Relaxed structures: Si0.25Ge0.75/Si0.59375Ge0.40625 on Si0.5Ge0.5(001)

Each layer is strained to the substrate's lattice, and an alloy is one quasirandom cell.

A superlattice of the two layers (Ge56Si40), relaxed in r2SCAN:
96
Lattice="7.8362 0 0 0 7.8362 0 0 0 33.3464" pbc="T T T"
Ge 3.924 0.019 0.706
Ge 7.829 0.003 0.675
Ge 3.922 3.901 0.697
Ge 7.831 3.916 0.665
Ge 1.953 0.009 2.116
Ge 1.949 3.912 2.106
Ge 5.886 3.936 2.125
Ge 5.882 7.821 2.146
Ge 1.949 5.874 3.52
Si 5.884 5.867 3.523
Ge 1.971 1.965 3.562
Ge 5.864 1.972 3.562
Si 3.919 1.991 4.947
Ge 3.941 5.845 4.911
Ge 7.81 5.872 4.944
Ge 7.833 1.965 4.997
Ge 3.926 0.018 6.297
Si 3.9 3.904 6.321
Si 7.826 7.82 6.335
Si 0.015 3.935 6.356
Si 1.966 3.926 7.68
Ge 5.868 3.948 7.708
Ge 1.94 7.828 7.701
Ge 5.894 7.806 7.732
Ge 1.954 1.991 9.092
Ge 5.882 1.964 9.117
Ge 1.986 5.845 9.112
Si 5.852 5.871 9.136
Ge 0.001 1.969 10.542
Ge 3.918 1.964 10.527
Si 3.94 5.872 10.498
Ge 7.814 5.868 10.513
Ge 3.929 3.956 11.922
Ge 3.922 7.799 11.91
Ge 7.827 3.924 11.969
Ge 7.834 7.832 11.956
Ge 1.974 3.925 13.361
Ge 5.864 3.947 13.395
Ge 1.978 7.831 13.361
Ge 5.861 7.808 13.384
Ge 2.004 1.961 14.797
Ge 5.835 1.959 14.801
Ge 1.965 5.877 14.79
Si 5.87 5.879 14.791
Ge 0 1.956 16.181
Si 3.921 1.978 16.229
Ge 3.944 5.855 16.203
Ge 7.81 5.879 16.179
Ge 3.923 0.019 17.613
Ge 7.832 0.001 17.621
Si 3.922 3.899 17.593
Ge 7.834 3.917 17.612
Si 1.96 0.002 18.99
Si 1.99 3.914 18.956
Si 5.848 3.931 18.955
Si 5.878 7.822 18.998
Si 1.965 1.967 20.313
Ge 5.871 1.973 20.348
Si 1.95 5.867 20.289
Si 5.887 5.862 20.312
Si 0.013 5.84 21.637
Si 0.039 1.991 21.678
Si 3.878 1.964 21.698
Ge 3.906 5.871 21.685
Si 3.901 0.026 23.03
Si 0.042 3.927 23.025
Ge 0.017 7.823 23.003
Si 3.879 3.891 23.051
Ge 5.851 0.003 24.396
Si 1.957 3.918 24.421
Ge 5.882 3.913 24.365
Ge 1.986 7.835 24.452
Si 1.939 1.992 25.797
Ge 5.901 1.968 25.819
Si 1.992 5.842 25.792
Ge 5.842 5.865 25.813
Si 0.033 1.966 27.168
Ge 3.886 1.996 27.2
Si 3.881 5.84 27.194
Ge 0.036 5.871 27.163
Ge 0.021 0.028 28.566
Ge 0.014 3.891 28.579
Si 3.903 3.947 28.595
Ge 3.898 7.804 28.574
Si 5.859 3.941 29.918
Si 5.881 7.815 29.92
Si 1.956 0.005 29.978
Si 1.977 3.915 29.966
Si 1.969 1.961 31.315
Ge 5.865 1.959 31.282
Si 1.93 5.877 31.286
Si 5.907 5.879 31.264
Si 0.012 1.96 32.64
Ge 3.923 5.881 32.623
Si 7.832 5.878 32.633
Si 3.904 1.957 32.666
